Relaxed crystal structures

Sr5Fe3F19 (Cc), relaxed in r2SCAN+U:
{"group": "Cc", "cell": {"a": 16.101, "b": 14.229, "c": 7.323, "beta": 116.89}, "sites": [["Sr", "4a", 0, 0.0269, 0], ["Sr", "4a", 0.0496, 0.271, 0.3566], ["Sr", "4a", 0.2208, 0.4359, 0.054], ["Sr", "4a", 0.2496, 0.0668, 0.5341], ["Sr", "4a", 0.4172, 0.2272, 0.2392], ["Fe", "4a", 0.1499, 0.1715, 0.9342], ["Fe", "4a", 0.3191, 0.3351, 0.6401], ["Fe", "4a", 0.4751, 0.0014, 0.4489], ["F", "4a", 0.0365, 0.384, 0.0677], ["F", "4a", 0.0497, 0.0945, 0.7489], ["F", "4a", 0.0591, 0.2033, 0.0391], ["F", "4a", 0.084, 0.0983, 0.3894], ["F", "4a", 0.0908, 0.4452, 0.5054], ["F", "4a", 0.0919, 0.2728, 0.7398], ["F", "4a", 0.1747, 0.0676, 0.1364], ["F", "4a", 0.2244, 0.2386, 0.559], ["F", "4a", 0.2314, 0.403, 0.3941], ["F", "4a", 0.2383, 0.1033, 0.8705], ["F", "4a", 0.244, 0.2548, 0.1052], ["F", "4a", 0.2696, 0.415, 0.7841], ["F", "4a", 0.3562, 0.063, 0.3506], ["F", "4a", 0.376, 0.3855, 0.2456], ["F", "4a", 0.39, 0.2576, 0.5426], ["F", "4a", 0.4029, 0.4377, 0.6721], ["F", "4a", 0.406, 0.2844, 0.9082], ["F", "4a", 0.4145, 0.1053, 0.7892], ["F", "4a", 0.4711, 0.0564, 0.186]]}

FeF3 (Fd-3m), relaxed in r2SCAN+U:
{"group": "Fd-3m", "origin": 2, "cell": {"a": 10.363}, "sites": [["Fe", "16c", 0, 0, 0], ["F", "48f", 0.3106, 0.125, 0.125]]}

MnFeF6 (C2/c), relaxed in r2SCAN+U:
{"group": "C2/c", "cell": {"a": 10.52, "b": 10.392, "c": 7.293, "beta": 135.91}, "sites": [["Mn", "4a", 0, 0, 0], ["Fe", "4d", 0.25, 0.25, 0.5], ["F", "4e", 0, 0.9403, 0.25], ["F", "4e", 0, 0.3099, 0.25], ["F", "8f", 0.8061, 0.1309, 0.8703], ["F", "8f", 0.1779, 0.1189, 0.2401]]}

MnFe3F12 (C2/c), relaxed in r2SCAN+U:
{"group": "C2/c", "cell": {"a": 10.774, "b": 10.199, "c": 7.332, "beta": 94.02}, "sites": [["Mn", "4c", 0.25, 0.25, 0], ["Fe", "4a", 0, 0, 0], ["Fe", "4b", 0, 0.5, 0], ["Fe", "4d", 0.25, 0.25, 0.5], ["F", "4e", 0, 0.0587, 0.25], ["F", "4e", 0, 0.5577, 0.25], ["F", "8f", 0.2501, 0.1947, 0.2388], ["F", "8f", 0.0949, 0.151, 0.94], ["F", "8f", 0.1505, 0.4036, 0.0599], ["F", "8f", 0.8458, 0.0982, 0.9474], ["F", "8f", 0.9003, 0.347, 0.0539]]}

MnFe2F9 (C2/c), relaxed in r2SCAN+U:
{"group": "C2/c", "cell": {"a": 7.327, "b": 12.766, "c": 7.598, "beta": 90.51}, "sites": [["Mn", "4c", 0.25, 0.25, 0], ["Fe", "4d", 0.25, 0.25, 0.5], ["Fe", "4b", 0, 0.5, 0], ["F", "8f", 0.0099, 0.2178, 0.9516], ["F", "8f", 0.1858, 0.3941, 0.0373], ["F", "8f", 0.8146, 0.3951, 0.0369], ["F", "4e", 0, 0.5315, 0.25], ["F", "8f", 0.2098, 0.2221, 0.2587]]}

MnFeF6 (C2/c), relaxed in r2SCAN+U:
{"group": "C2/c", "cell": {"a": 10.624, "b": 10.239, "c": 7.419, "beta": 94.94}, "sites": [["Mn", "4a", 0, 0, 0], ["Mn", "4c", 0.25, 0.25, 0], ["Fe", "4b", 0, 0.5, 0], ["Fe", "4d", 0.25, 0.25, 0.5], ["F", "4e", 0, 0.0514, 0.25], ["F", "4e", 0, 0.5554, 0.25], ["F", "8f", 0.2482, 0.1922, 0.2582], ["F", "8f", 0.1023, 0.1619, 0.9436], ["F", "8f", 0.1554, 0.4057, 0.0572], ["F", "8f", 0.8546, 0.094, 0.9444], ["F", "8f", 0.9028, 0.3473, 0.0579]]}

Fe3AlF12 (C2), relaxed in r2SCAN+U:
{"group": "C2", "cell": {"a": 10.178, "b": 10.177, "c": 10.187, "beta": 91.28}, "sites": [["Fe", "4c", 0.1282, 0, 0.1286], ["Fe", "4c", 0.378, 0.751, 0.1294], ["Fe", "4c", 0.1274, 0.7453, 0.3789], ["Al", "4c", 0.3785, -0.004, 0.3787], ["F", "2a", 0, 0.3148, 0], ["F", "2a", 0, 0.938, 0], ["F", "4c", 0.1851, 0.126, 0.0005], ["F", "4c", 0.0063, 0.1273, 0.1937], ["F", "4c", 0.2513, 0.8747, 0.0633], ["F", "4c", 0.2606, 0.8745, 0.435], ["F", "4c", 0.4371, 0.878, 0.261], ["F", "4c", 0.0635, 0.8703, 0.2505], ["F", "4c", 0.2594, 0.0543, 0.2577], ["F", "4c", 0.2514, 0.683, 0.2521], ["F", "2b", 0, 0.4417, 0.5], ["F", "2b", 0, 0.812, 0.5], ["F", "4c", 0.3153, 0.1155, 0.493], ["F", "4c", 0.4957, 0.1166, 0.3213]]}

Mn2FeF6 (P42/mnm), relaxed in r2SCAN:
{"group": "P4_2/mnm", "cell": {"a": 4.8, "c": 9.892}, "sites": [["Fe", "2a", 0, 0, 0], ["Mn", "4e", 0, 0, 0.3333], ["F", "4f", 0.2959, 0.2959, 0], ["F", "8j", 0.3048, 0.3048, 0.3341]]}

MnFeF6 (C2/c), relaxed in r2SCAN+U:
{"group": "C2/c", "cell": {"a": 10.887, "b": 10.103, "c": 7.342, "beta": 93.49}, "sites": [["Mn", "4a", 0, 0, 0], ["Mn", "4c", 0.25, 0.25, 0], ["Fe", "4b", 0, 0.5, 0], ["Fe", "4d", 0.25, 0.25, 0.5], ["F", "4e", 0, 0.0626, 0.25], ["F", "4e", 0, 0.5546, 0.25], ["F", "8f", 0.25, 0.194, 0.2403], ["F", "8f", 0.0886, 0.1455, 0.9393], ["F", "8f", 0.1511, 0.3971, 0.0551], ["F", "8f", 0.8388, 0.0979, 0.9432], ["F", "8f", 0.9025, 0.348, 0.0513]]}

MnFeF6 (P21/c), relaxed in r2SCAN+U:
{"group": "P2_1/c", "cell": {"a": 7.353, "b": 5.097, "c": 5.439, "beta": 93.17}, "sites": [["Mn", "2a", 0, 0, 0], ["Fe", "2b", 0.5, 0, 0], ["F", "4e", 0.9441, 0.2106, 0.6788], ["F", "4e", 0.2484, 0.1127, 0.0026], ["F", "4e", 0.5538, 0.298, 0.7966]]}

MnFeF6 (P-3), relaxed in r2SCAN+U:
{"group": "P-3", "cell": {"a": 7.431, "c": 7.529}, "sites": [["Mn", "3e", 0.5, 0, 0], ["Fe", "3f", 0.5, 0, 0.5], ["F", "6g", 0.2275, 0.4209, 0.0362], ["F", "6g", 0.2114, 0.4227, 0.466], ["F", "6g", 0.533, 0.4731, 0.2485]]}
